Relaxed point defects in Sr4Ga2O6Te (I4/mmm)

Each is one defect in a periodic cell, named by the atoms that it adds and removes. Nearby atoms may have rearranged, and its site needn't be the most stable one. Unless it was free, the lattice is the bulk crystal's, which may come from another functional.

One interstitial Ga atom (Ga19O54Sr36Te9, charge +3), loosely relaxed in r2SCAN+rVV10:
118
Lattice="11.6809 0 0 0 11.6809 0 5.8405 5.8405 13.6967" pbc="T T T"
Te 0.021 3.9 -0.001
Te 3.896 3.907 0.006
Te 3.888 11.67 0.006
Sr 1.979 1.949 1.877
Sr 5.809 1.949 1.878
Sr 9.735 1.949 1.853
Sr 9.735 5.835 1.855
Sr 1.94 5.876 1.934
Sr 5.845 5.876 1.933
Sr 1.94 9.7 1.933
Sr 5.847 9.699 1.933
Sr 9.736 9.742 1.856
O 7.739 1.947 3.482
O 11.729 1.948 3.483
O 9.733 3.836 3.487
O 1.972 3.919 3.527
O 5.814 3.919 3.524
O 9.734 7.79 3.472
O 1.973 11.659 3.525
O 5.815 11.658 3.524
O 9.734 11.741 3.486
O 3.894 1.948 3.557
O 7.82 5.83 3.586
O 11.648 5.831 3.588
O 3.894 5.897 3.557
O 3.894 9.679 3.555
O 7.82 9.747 3.585
O 11.649 9.748 3.588
O 1.854 7.789 3.745
O 5.934 7.789 3.743
Ga 7.74 3.853 3.834
Ga 11.726 3.855 3.836
Ga 7.741 11.721 3.835
Ga 11.728 11.723 3.837
Ga 3.894 3.891 3.876
Ga 7.862 7.788 3.913
Ga 11.608 7.789 3.915
Ga 3.894 11.684 3.875
Ga 3.895 7.789 3.976
Sr 9.733 5.489 5.289
Sr 9.735 10.089 5.289
Sr 9.734 13.628 5.442
Sr 5.807 5.786 5.495
Sr 13.663 5.786 5.495
Sr 5.807 9.79 5.496
Sr 13.662 9.791 5.496
Sr 5.831 13.627 5.476
Sr 13.639 13.629 5.477
O 7.791 3.858 5.729
O 11.675 3.859 5.731
O 7.79 11.718 5.73
O 11.677 11.72 5.731
O 3.895 3.922 5.759
O 3.895 7.791 5.834
O 3.894 11.655 5.758
O 8.137 7.79 5.876
O 11.327 7.791 5.878
Ga 9.732 7.79 6.848
O 9.733 6.193 7.817
O 9.732 9.385 7.819
O 5.868 13.628 7.933
O 9.733 13.626 7.86
O 13.6 13.628 7.933
O 5.803 5.844 7.963
O 13.663 5.846 7.963
O 5.804 9.73 7.965
O 13.664 9.73 7.964
Sr 3.893 3.885 8.215
Sr 7.733 3.861 8.197
Sr 11.734 3.861 8.198
Sr 3.894 11.691 8.216
Sr 7.733 11.716 8.198
Sr 11.735 11.714 8.198
Sr 3.893 7.788 8.252
Sr 7.434 7.787 8.406
Sr 12.033 7.788 8.407
Ga 9.734 13.626 9.718
Ga 9.733 5.914 9.78
Ga 9.733 9.66 9.782
Ga 5.839 13.628 9.815
Ga 13.633 13.629 9.815
Ga 5.799 5.794 9.857
Ga 13.667 5.795 9.857
Ga 5.801 9.781 9.86
Ga 13.668 9.781 9.859
O 9.733 15.667 9.95
O 9.733 11.587 9.952
O 7.775 5.873 10.108
O 11.692 5.873 10.108
O 7.775 9.701 10.109
O 11.693 9.702 10.108
O 7.843 13.628 10.138
O 11.626 13.627 10.136
O 15.576 13.628 10.135
O 15.573 5.793 10.21
O 5.782 7.787 10.208
O 9.733 7.787 10.224
O 13.687 7.788 10.208
O 15.575 9.782 10.211
O 5.864 11.708 10.168
O 13.604 11.708 10.168
O 5.864 15.549 10.167
O 13.604 15.549 10.167
Sr 7.78 7.788 11.841
Sr 11.686 7.789 11.838
Sr 15.575 7.789 11.841
Sr 7.821 11.674 11.762
Sr 11.645 11.675 11.761
Sr 15.576 11.712 11.815
Sr 15.576 15.545 11.814
Sr 7.821 15.58 11.761
Sr 11.645 15.58 11.759
Te 13.601 9.761 13.693
Te 5.851 13.642 13.685
Te 9.747 13.626 13.694
Te 13.605 13.632 13.686
Te 5.857 17.496 13.694
Te 13.615 17.496 13.695

One interstitial Ga atom (Ga19O54Sr36Te9, charge +1), loosely relaxed in r2SCAN+rVV10:
118
Lattice="11.6809 0 0 0 11.6809 0 5.8405 5.8405 13.6967" pbc="T T T"
Te 3.9 0.009 0.019
Te 0.04 3.891 0.008
Te 3.906 3.884 0.018
Te 7.835 11.626 0.045
Te 0.036 11.674 0.008
Te 7.844 3.981 0.06
Te 11.321 7.778 0.157
Ga 8.588 7.74 1.018
Sr 2.011 1.943 1.942
Sr 5.875 1.95 1.93
Sr 5.876 5.833 1.934
Sr 5.878 9.737 1.92
Sr 9.787 1.944 1.976
Sr 1.982 5.814 1.967
Sr 1.979 9.757 1.963
Sr 9.903 9.963 2.143
Sr 9.926 5.588 2.17
O 7.801 1.945 3.535
O 11.773 1.941 3.54
O 5.87 3.91 3.531
O 3.94 5.847 3.534
O 1.98 7.788 3.516
O 5.903 7.785 3.473
O 3.943 9.725 3.528
O 5.872 11.661 3.521
O 3.963 1.944 3.559
O 2.024 3.877 3.558
O 7.869 5.783 3.576
O 7.865 9.778 3.554
O 11.77 9.785 3.648
O 2.024 11.689 3.559
O 9.804 3.797 3.708
O 11.781 5.783 3.672
O 9.873 7.783 3.68
O 9.798 11.763 3.686
Ga 7.876 7.783 3.818
Ga 3.946 3.887 3.91
Ga 7.797 3.863 3.944
Ga 3.946 7.786 3.874
Ga 3.949 11.683 3.907
Ga 7.796 11.702 3.931
Ga 11.793 3.83 4.001
Ga 11.765 7.789 3.967
Ga 11.787 11.729 3.987
Sr 9.76 5.846 5.525
Sr 13.699 5.846 5.518
Sr 5.888 5.856 5.482
Sr 5.888 9.714 5.477
Sr 9.761 9.727 5.519
Sr 13.698 9.728 5.515
Sr 5.859 13.624 5.517
Sr 9.753 13.619 5.538
Sr 13.717 13.622 5.552
O 3.957 7.789 5.741
O 7.795 7.789 5.708
O 11.796 3.823 5.846
O 3.942 3.895 5.78
O 7.76 3.87 5.798
O 11.808 7.795 5.818
O 3.944 11.678 5.778
O 7.763 11.691 5.787
O 11.785 11.736 5.835
O 5.842 5.867 7.912
O 9.671 5.894 7.896
O 13.662 5.917 7.915
O 5.843 9.712 7.911
O 9.674 9.69 7.897
O 13.662 9.675 7.916
O 5.854 13.626 7.927
O 9.611 13.625 7.923
O 13.657 13.625 7.967
Sr 3.883 3.898 8.207
Sr 7.751 3.897 8.198
Sr 11.683 3.888 8.225
Sr 3.903 7.792 8.179
Sr 7.751 7.791 8.154
Sr 11.688 7.792 8.198
Sr 3.882 11.681 8.206
Sr 7.755 11.679 8.194
Sr 11.683 11.692 8.222
Ga 9.672 5.889 9.749
Ga 5.834 5.866 9.781
Ga 13.626 5.88 9.772
Ga 5.835 9.717 9.78
Ga 9.676 9.696 9.752
Ga 13.626 9.709 9.774
Ga 5.825 13.629 9.788
Ga 9.67 13.628 9.778
Ga 13.601 13.633 9.842
O 11.638 5.904 10.075
O 15.576 5.869 10.138
O 11.641 9.684 10.08
O 15.576 9.716 10.138
O 9.658 11.647 10.094
O 13.584 11.623 10.093
O 5.827 11.671 10.139
O 11.583 13.633 10.055
O 15.589 13.633 10.137
O 5.828 15.59 10.139
O 9.653 15.614 10.085
O 13.584 15.644 10.081
O 7.755 5.86 10.162
O 5.826 7.791 10.166
O 9.694 7.792 10.176
O 13.622 7.794 10.218
O 7.755 9.721 10.16
O 7.749 13.629 10.229
Sr 11.501 11.522 11.659
Sr 15.571 11.619 11.696
Sr 15.574 15.651 11.698
Sr 11.488 15.757 11.651
Sr 7.779 7.789 11.775
Sr 11.666 7.795 11.764
Sr 15.579 7.793 11.779
Sr 7.745 11.654 11.752
Sr 7.744 15.605 11.751
Te 13.27 13.66 12.636
Te 9.622 13.628 13.679

O in place of one Sr atom (Ga18O55Sr35Te9, charge -2), loosely relaxed in r2SCAN+rVV10:
117
Lattice="11.6809 0 0 0 11.6809 0 5.8405 5.8405 13.6967" pbc="T T T"
Te 7.829 3.908 0.021
Te 3.908 7.818 0.026
Te 7.833 7.839 0.032
Te 0.013 11.68 0.003
Te 3.931 3.939 0.351
Sr 5.925 5.93 1.839
Sr 1.929 1.929 1.945
Sr 5.909 1.916 1.935
Sr 9.752 1.962 1.922
Sr 1.918 5.91 1.934
Sr 9.757 5.862 1.908
Sr 1.957 9.757 1.921
Sr 5.861 9.762 1.908
Sr 9.754 9.756 1.922
O 3.914 1.965 3.539
O 1.964 3.916 3.54
O 5.853 3.918 3.485
O 9.751 3.911 3.545
O 3.916 5.857 3.488
O 7.816 5.868 3.543
O 5.865 7.82 3.543
O 9.756 7.809 3.547
O 3.908 9.753 3.542
O 7.808 9.758 3.547
O 7.812 1.956 3.568
O 11.691 1.962 3.561
O 11.688 5.861 3.558
O 1.954 7.815 3.566
O 11.698 9.755 3.557
O 1.959 11.693 3.561
O 5.859 11.688 3.56
O 9.753 11.701 3.557
Ga 3.918 3.921 3.884
Ga 7.794 3.92 3.866
Ga 11.697 3.912 3.897
Ga 3.917 7.797 3.866
Ga 7.811 7.814 3.886
Ga 11.686 7.812 3.91
Ga 3.91 11.699 3.896
Ga 7.81 11.688 3.911
Ga 11.69 11.692 3.928
Sr 5.86 5.863 5.478
Sr 9.738 5.851 5.489
Sr 13.65 5.862 5.499
Sr 5.849 9.741 5.489
Sr 9.75 9.75 5.534
Sr 13.65 9.745 5.498
Sr 5.86 13.649 5.5
Sr 13.644 13.646 5.5
Sr 9.744 13.653 5.498
O 7.766 3.919 5.74
O 3.918 7.771 5.74
O 3.934 3.934 5.751
O 11.707 3.915 5.761
O 7.808 7.811 5.761
O 11.685 7.799 5.775
O 3.912 11.707 5.76
O 7.799 11.687 5.776
O 11.696 11.699 5.798
O 5.843 5.845 7.899
O 9.741 5.783 7.898
O 13.645 5.848 7.923
O 5.783 9.743 7.899
O 9.704 9.705 7.933
O 13.739 9.66 7.881
O 5.846 13.645 7.923
O 9.657 13.742 7.882
O 13.738 13.738 7.879
Sr 3.9 3.903 8.214
Sr 7.8 3.896 8.2
Sr 11.696 3.92 8.193
Sr 3.893 7.804 8.199
Sr 7.828 7.829 8.215
Sr 11.676 7.802 8.212
Sr 3.918 11.699 8.193
Sr 7.8 11.679 8.214
Sr 11.673 11.676 8.319
Ga 9.749 5.831 9.78
Ga 5.849 5.851 9.774
Ga 13.63 5.856 9.808
Ga 5.83 9.75 9.78
Ga 13.629 9.766 9.762
Ga 5.854 13.631 9.808
Ga 9.764 13.631 9.763
Ga 13.622 13.624 9.757
O 11.72 9.673 9.936
Ga 9.777 9.778 9.874
O 9.672 11.722 9.937
O 13.727 11.7 9.936
O 11.699 13.729 9.936
O 9.731 7.748 10.038
O 7.747 9.731 10.037
O 7.786 5.84 10.132
O 15.59 5.851 10.148
O 5.838 7.788 10.132
O 5.848 15.591 10.147
O 11.691 5.845 10.154
O 13.645 7.789 10.168
O 15.583 9.729 10.178
O 5.843 11.693 10.155
O 7.786 13.647 10.169
O 15.592 13.659 10.166
O 9.727 15.584 10.179
O 13.659 15.594 10.166
Sr 7.823 7.824 11.708
Sr 11.63 7.946 11.726
Sr 7.943 11.631 11.724
Sr 15.494 11.699 11.738
Sr 11.699 15.496 11.738
Sr 15.576 7.801 11.763
Sr 7.797 15.579 11.762
Sr 15.583 15.584 11.767
O 9.567 9.573 12.06
Te 13.628 5.85 13.668
Te 9.747 5.912 13.667
Te 5.912 9.756 13.669
Te 5.853 13.636 13.668

O in place of one Sr atom (Ga18O55Sr35Te9, charge -4), loosely relaxed in r2SCAN+rVV10:
117
Lattice="11.6809 0 0 0 11.6809 0 5.8405 5.8405 13.6967" pbc="T T T"
Te 7.81 3.914 0.047
Te 7.821 7.823 0.031
Te 3.909 7.799 0.053
Te 3.901 3.905 0.774
Sr 9.749 1.948 1.924
Sr 5.916 5.923 1.882
Sr 9.753 5.872 1.915
Sr 1.955 9.75 1.922
Sr 5.861 9.759 1.912
Sr 9.755 9.756 1.921
Sr 1.904 1.903 1.97
Sr 5.912 1.908 1.971
Sr 1.909 5.92 1.971
O 9.75 3.911 3.512
O 9.75 7.823 3.544
O 3.908 9.753 3.515
O 7.818 9.753 3.543
O 11.682 9.752 3.548
O 9.749 11.682 3.55
O 3.907 1.873 3.603
O 7.833 1.936 3.591
O 11.664 1.936 3.586
O 1.87 3.91 3.602
Ga 3.912 3.915 3.648
O 5.938 3.91 3.588
O 3.907 5.941 3.59
O 7.831 5.885 3.568
O 11.665 5.883 3.581
O 1.934 7.837 3.593
O 5.882 7.836 3.568
O 1.933 11.667 3.585
O 5.88 11.668 3.583
Ga 7.821 3.92 3.893
Ga 11.668 3.911 3.912
Ga 3.916 7.825 3.895
Ga 7.818 7.821 3.915
Ga 11.674 7.821 3.928
Ga 3.908 11.671 3.911
Ga 7.818 11.676 3.929
Ga 11.677 11.679 3.945
Sr 5.825 5.825 5.448
Sr 9.74 5.849 5.501
Sr 13.682 5.825 5.468
Sr 5.846 9.742 5.503
Sr 13.647 9.746 5.508
Sr 9.742 13.649 5.506
Sr 5.824 13.686 5.468
Sr 13.68 13.681 5.466
O 3.914 3.916 5.624
Sr 9.749 9.75 5.566
O 7.837 3.921 5.765
O 11.644 3.916 5.774
O 3.918 7.84 5.767
O 7.825 7.829 5.788
O 11.662 7.824 5.795
O 3.912 11.649 5.773
O 7.821 11.664 5.796
O 11.668 11.671 5.816
O 9.745 5.699 7.88
O 5.814 5.814 7.89
O 13.675 5.833 7.908
O 5.699 9.748 7.881
O 13.815 9.675 7.862
O 5.833 13.673 7.908
O 13.744 13.746 7.86
O 9.675 13.814 7.862
O 9.697 9.699 7.965
Sr 3.905 3.906 8.175
Sr 7.799 3.899 8.192
Sr 11.699 3.922 8.176
Sr 3.9 7.802 8.195
Sr 7.827 7.83 8.238
Sr 11.674 7.781 8.228
Sr 3.918 11.701 8.177
Sr 7.78 11.677 8.229
Sr 11.69 11.689 8.32
Ga 13.653 9.767 9.733
Ga 13.632 13.633 9.747
Ga 9.767 13.653 9.734
Ga 5.847 5.849 9.777
Ga 9.756 5.795 9.762
Ga 13.632 5.855 9.804
O 11.778 9.68 9.841
Ga 5.794 9.758 9.762
O 9.681 11.778 9.839
Ga 5.856 13.634 9.805
O 9.744 7.655 9.946
O 7.655 9.745 9.95
Ga 9.81 9.81 9.899
O 13.744 11.713 9.929
O 11.712 13.745 9.928
O 7.769 5.824 10.121
O 11.716 5.814 10.13
O 5.825 7.773 10.125
O 5.815 11.718 10.133
O 15.585 5.842 10.155
O 13.648 7.785 10.153
O 15.577 9.73 10.21
O 7.785 13.65 10.151
O 15.589 13.672 10.161
O 5.843 15.587 10.155
O 9.728 15.577 10.206
O 13.672 15.588 10.161
Sr 7.909 7.897 11.692
O 9.625 9.627 11.725
Sr 15.505 11.708 11.735
Sr 11.701 15.508 11.735
Sr 15.569 7.794 11.764
Sr 11.542 8.076 11.755
Sr 8.083 11.554 11.754
Sr 7.8 15.571 11.764
Sr 15.586 15.585 11.757
Te 5.844 5.864 13.677
Te 9.76 5.904 13.658
Te 13.624 5.87 13.663
Te 5.894 9.759 13.651
Te 5.864 13.613 13.667

O in place of one Sr atom (Ga18O55Sr35Te9, charge -3, atomic moments summing to 0.7 μB), loosely relaxed in r2SCAN+rVV10:
117
Lattice="11.6809 0 0 0 11.6809 0 5.8405 5.8405 13.6967" pbc="T T T"
Te 7.812 3.908 0.034
Te 3.905 7.805 0.034
Te 7.829 7.827 0.039
Te 3.918 3.925 0.466
Sr 5.904 5.908 1.849
Sr 1.924 1.926 1.936
Sr 5.9 1.931 1.932
Sr 9.749 1.958 1.917
Sr 1.929 5.902 1.932
Sr 9.754 5.863 1.908
Sr 1.957 9.751 1.917
Sr 5.86 9.757 1.908
Sr 9.754 9.756 1.922
O 5.889 3.915 3.541
O 9.753 3.91 3.53
O 3.912 5.891 3.541
O 9.753 7.812 3.543
O 3.908 9.755 3.531
O 7.809 9.756 3.542
O 11.694 9.752 3.549
O 9.75 11.696 3.549
O 3.911 1.933 3.555
O 7.817 1.95 3.567
O 11.684 1.952 3.564
O 1.931 3.913 3.556
O 7.817 5.872 3.55
O 11.685 5.867 3.558
O 1.948 7.818 3.568
O 5.87 7.82 3.55
O 1.951 11.686 3.564
O 5.865 11.688 3.558
Ga 3.917 3.919 3.803
Ga 7.807 3.918 3.878
Ga 11.689 3.911 3.898
Ga 3.916 7.809 3.878
Ga 7.812 7.815 3.899
Ga 11.683 7.812 3.912
Ga 3.909 11.691 3.898
Ga 7.81 11.685 3.913
Ga 11.685 11.687 3.927
Sr 5.847 5.849 5.472
Sr 9.741 5.847 5.49
Sr 13.662 5.849 5.485
Sr 5.846 9.742 5.491
Sr 9.749 9.75 5.544
Sr 13.651 9.742 5.498
Sr 5.848 13.663 5.485
Sr 9.741 13.653 5.497
Sr 13.661 13.662 5.483
O 3.921 3.922 5.708
O 7.799 3.92 5.752
O 11.688 3.914 5.761
O 3.918 7.801 5.752
O 7.814 7.817 5.773
O 11.678 7.811 5.779
O 3.912 11.691 5.762
O 7.808 11.68 5.78
O 11.684 11.686 5.798
O 9.747 5.738 7.892
O 5.825 5.826 7.905
O 13.663 5.838 7.916
O 5.737 9.749 7.893
O 13.777 9.668 7.874
O 5.837 13.663 7.916
O 13.742 13.743 7.873
O 9.667 13.778 7.874
O 9.708 9.709 7.958
Sr 3.903 3.905 8.206
Sr 7.798 3.899 8.204
Sr 11.699 3.921 8.193
Sr 3.897 7.801 8.204
Sr 7.832 7.834 8.236
Sr 11.674 7.793 8.231
Sr 3.919 11.701 8.193
Sr 7.791 11.676 8.231
Sr 11.679 11.681 8.316
Ga 9.753 5.813 9.776
Ga 5.849 5.85 9.785
Ga 13.63 5.854 9.806
Ga 5.812 9.755 9.777
Ga 13.644 9.765 9.751
Ga 5.853 13.631 9.806
Ga 9.764 13.646 9.751
Ga 13.625 13.626 9.755
O 11.756 9.682 9.901
Ga 9.8 9.801 9.919
O 13.728 11.705 9.942
O 9.681 11.757 9.901
O 11.703 13.73 9.942
O 9.739 7.699 9.993
O 7.698 9.74 9.993
O 7.778 5.833 10.136
O 5.832 7.779 10.136
O 11.706 5.829 10.156
O 15.586 5.844 10.161
O 13.651 7.784 10.166
O 15.582 9.729 10.202
O 5.828 11.707 10.157
O 7.783 13.652 10.166
O 15.588 13.666 10.169
O 5.843 15.587 10.16
O 9.727 15.583 10.201
O 13.665 15.59 10.169
Sr 7.867 7.868 11.707
Sr 11.597 7.991 11.734
Sr 7.989 11.599 11.734
Sr 15.492 11.703 11.742
Sr 11.701 15.494 11.742
Sr 15.574 7.799 11.768
O 9.61 9.612 11.847
Sr 7.798 15.576 11.769
Sr 15.581 15.581 11.769
Te 5.848 5.857 13.692
Te 9.757 5.882 13.668
Te 13.626 5.87 13.677
Te 5.877 9.76 13.668
Te 5.864 13.623 13.679

O in place of one Ga atom (Ga17O55Sr36Te9, charge -3), loosely relaxed in r2SCAN+rVV10:
117
Lattice="11.6809 0 0 0 11.6809 0 5.8405 5.8405 13.6967" pbc="T T T"
Sr 5.846 1.983 1.909
Sr 1.982 5.849 1.909
Sr 5.839 5.843 1.894
Sr 9.692 5.834 1.908
Sr 5.831 9.694 1.908
Sr 1.9 1.9 2.014
Sr 9.776 1.899 2.017
Sr 1.9 9.777 2.016
Sr 9.777 9.78 2.013
O 11.679 5.84 3.408
O 5.838 11.679 3.409
O 3.968 2.023 3.547
O 11.694 2.171 3.495
O 5.853 3.936 3.48
O 2.024 3.969 3.547
O 7.743 5.826 3.483
O 3.934 5.856 3.483
O 5.824 7.746 3.485
O 9.653 7.711 3.547
O 11.662 9.51 3.494
O 7.71 9.654 3.547
O 2.168 11.696 3.495
O 9.507 11.664 3.494
O 7.729 1.999 3.575
O 9.678 3.949 3.572
O 1.997 7.731 3.575
O 3.947 9.68 3.572
Ga 3.944 3.944 3.868
Ga 7.782 3.896 3.924
Ga 11.682 3.966 3.882
Ga 7.734 7.735 3.871
Ga 11.672 7.715 3.882
Ga 3.895 7.784 3.926
Ga 3.963 11.683 3.882
Ga 7.713 11.672 3.882
Sr 13.344 10.016 5.348
Sr 10.018 13.338 5.348
Sr 9.622 9.622 5.37
Sr 13.739 13.737 5.366
Sr 5.839 5.839 5.479
Sr 9.703 5.81 5.481
Sr 13.654 5.871 5.48
Sr 5.808 9.703 5.481
Sr 5.87 13.656 5.479
O 3.956 3.957 5.761
O 7.685 3.993 5.793
O 11.733 4.056 5.761
O 11.622 7.625 5.762
O 3.99 7.69 5.794
O 7.723 7.724 5.764
O 7.625 11.624 5.761
O 4.055 11.733 5.762
O 11.171 11.163 6.072
O 12.196 12.199 6.081
O 5.838 5.84 7.93
O 9.706 5.832 7.923
O 13.647 5.844 7.923
O 9.605 9.606 7.937
O 5.83 9.708 7.924
O 13.626 9.725 7.897
O 5.843 13.646 7.923
O 9.724 13.626 7.894
O 13.757 13.759 7.934
Sr 11.698 3.883 8.149
Sr 7.791 11.657 8.15
Sr 3.912 3.913 8.182
Sr 7.793 3.882 8.171
Sr 3.881 7.794 8.171
Sr 7.764 7.766 8.183
Sr 11.656 7.792 8.15
Sr 3.882 11.699 8.151
Sr 11.671 11.672 8.334
Ga 5.837 5.838 9.795
Ga 9.726 5.833 9.788
Ga 13.628 5.842 9.79
Ga 5.832 9.726 9.79
Ga 9.693 9.695 9.793
Ga 13.631 9.724 9.768
Ga 5.841 13.629 9.79
Ga 9.723 13.632 9.766
Ga 13.658 13.66 9.789
O 7.781 5.833 10.144
O 11.676 5.836 10.111
O 15.573 5.842 10.144
O 5.832 7.783 10.146
O 13.621 7.788 10.137
O 11.666 9.728 10.129
O 15.566 9.733 10.137
O 5.835 11.677 10.113
O 9.727 11.667 10.128
O 13.626 11.689 10.124
O 7.787 13.622 10.136
O 11.687 13.628 10.122
O 5.841 15.573 10.142
O 9.732 15.567 10.134
O 9.724 7.765 10.18
O 7.764 9.725 10.182
O 15.59 13.631 10.18
O 13.63 15.591 10.18
Sr 11.678 7.775 11.746
Sr 7.776 11.681 11.746
Sr 15.576 11.68 11.746
Sr 11.677 15.577 11.745
Sr 7.774 7.772 11.777
Sr 15.57 7.781 11.763
Sr 11.677 11.683 11.766
Sr 7.783 15.572 11.762
Sr 15.582 15.584 11.777
Te 5.834 5.85 13.624
Te 13.621 5.849 13.647
Te 13.638 9.727 13.648
Te 5.839 13.616 13.648
Te 13.632 13.623 13.648
Te 9.736 5.85 13.653
Te 5.837 9.736 13.651
Te 9.723 9.721 13.655
Te 9.724 13.627 13.651

Te in place of one Sr atom (Ga18O54Sr35Te10, charge +2), relaxed in r2SCAN+rVV10:
117
Lattice="11.6809 0 0 0 11.6809 0 5.8405 5.8405 13.6967" pbc="T T T"
Te 3.876 0 0.002
Te 7.799 0.002 0.002
Te 0.001 3.885 0.002
Te 11.679 7.797 0.001
Sr 1.946 1.947 1.924
Sr 9.733 1.947 1.923
Sr 5.84 1.952 1.921
Sr 1.952 5.841 1.92
Sr 5.84 5.842 1.906
Sr 9.727 5.841 1.921
Sr 1.946 9.735 1.923
Sr 5.84 9.728 1.921
Sr 9.733 9.735 1.924
O 7.786 1.95 3.537
O 11.68 1.948 3.541
O 3.893 1.951 3.536
O 1.949 3.896 3.536
O 5.84 3.899 3.535
O 9.731 3.895 3.536
O 3.897 5.842 3.534
O 7.783 5.842 3.536
O 11.679 5.841 3.542
O 1.949 7.787 3.536
O 5.84 7.785 3.535
O 9.731 7.788 3.536
O 3.893 9.732 3.536
O 7.785 9.733 3.536
O 11.68 9.734 3.54
O 1.946 11.682 3.541
O 5.839 11.681 3.543
O 9.732 11.682 3.541
Ga 3.893 3.894 3.899
Ga 7.788 3.894 3.899
Ga 11.68 3.893 3.893
Ga 3.893 7.789 3.9
Ga 7.788 7.789 3.9
Ga 11.68 7.787 3.893
Ga 3.892 11.681 3.894
Ga 7.786 11.681 3.894
Ga 11.679 11.681 3.885
Sr 5.84 5.841 5.473
Sr 9.732 5.841 5.471
Sr 13.629 5.841 5.47
Sr 5.84 9.733 5.472
Sr 9.739 9.74 5.487
Sr 13.622 9.74 5.487
Sr 5.84 13.629 5.47
Sr 9.738 13.623 5.487
Sr 13.623 13.623 5.486
O 3.887 3.89 5.772
O 7.794 3.889 5.773
O 11.68 3.889 5.768
O 3.888 7.796 5.773
O 7.794 7.796 5.773
O 11.681 7.796 5.768
O 3.886 11.683 5.769
O 7.793 11.683 5.769
O 11.68 11.682 5.755
O 5.84 5.841 7.924
O 9.745 5.841 7.922
O 13.614 5.84 7.92
O 5.84 9.747 7.923
O 5.839 13.615 7.922
O 9.805 9.808 7.981
O 13.557 9.806 7.98
O 9.805 13.556 7.98
O 13.555 13.558 7.979
Sr 11.681 11.682 8.135
Sr 3.902 3.904 8.19
Sr 7.776 3.904 8.191
Sr 11.68 3.918 8.172
Sr 3.901 7.78 8.192
Sr 7.778 7.78 8.191
Sr 11.681 7.764 8.172
Sr 3.917 11.681 8.173
Sr 7.762 11.681 8.173
Ga 5.84 5.841 9.794
Ga 9.744 5.841 9.791
Ga 13.616 5.841 9.789
Ga 5.84 9.745 9.791
Ga 9.712 9.711 9.84
Ga 13.65 9.714 9.84
Ga 5.839 13.617 9.79
Ga 9.709 13.653 9.84
Ga 13.651 13.65 9.838
O 7.803 5.841 10.137
O 15.557 5.84 10.136
O 5.84 7.804 10.138
O 9.778 7.805 10.14
O 13.583 7.806 10.139
O 7.806 9.779 10.141
O 15.556 9.779 10.141
O 7.804 13.584 10.14
O 15.556 13.584 10.14
O 5.839 15.558 10.137
O 9.778 15.558 10.14
O 13.583 15.556 10.138
O 11.68 5.841 10.15
O 5.839 11.681 10.152
O 11.68 9.887 10.358
O 9.886 11.682 10.361
O 13.476 11.682 10.356
O 11.679 13.476 10.36
Te 11.674 11.685 11.615
Sr 7.785 7.785 11.771
Sr 11.681 7.756 11.813
Sr 15.575 7.785 11.77
Sr 7.752 11.681 11.814
Sr 15.606 11.682 11.814
Sr 7.784 15.579 11.77
Sr 11.681 15.61 11.813
Sr 15.575 15.577 11.77
Te 9.768 9.775 13.588
Te 13.592 9.772 13.586
Te 9.772 13.586 13.579
Te 13.592 13.59 13.587
Te 5.839 5.84 13.675
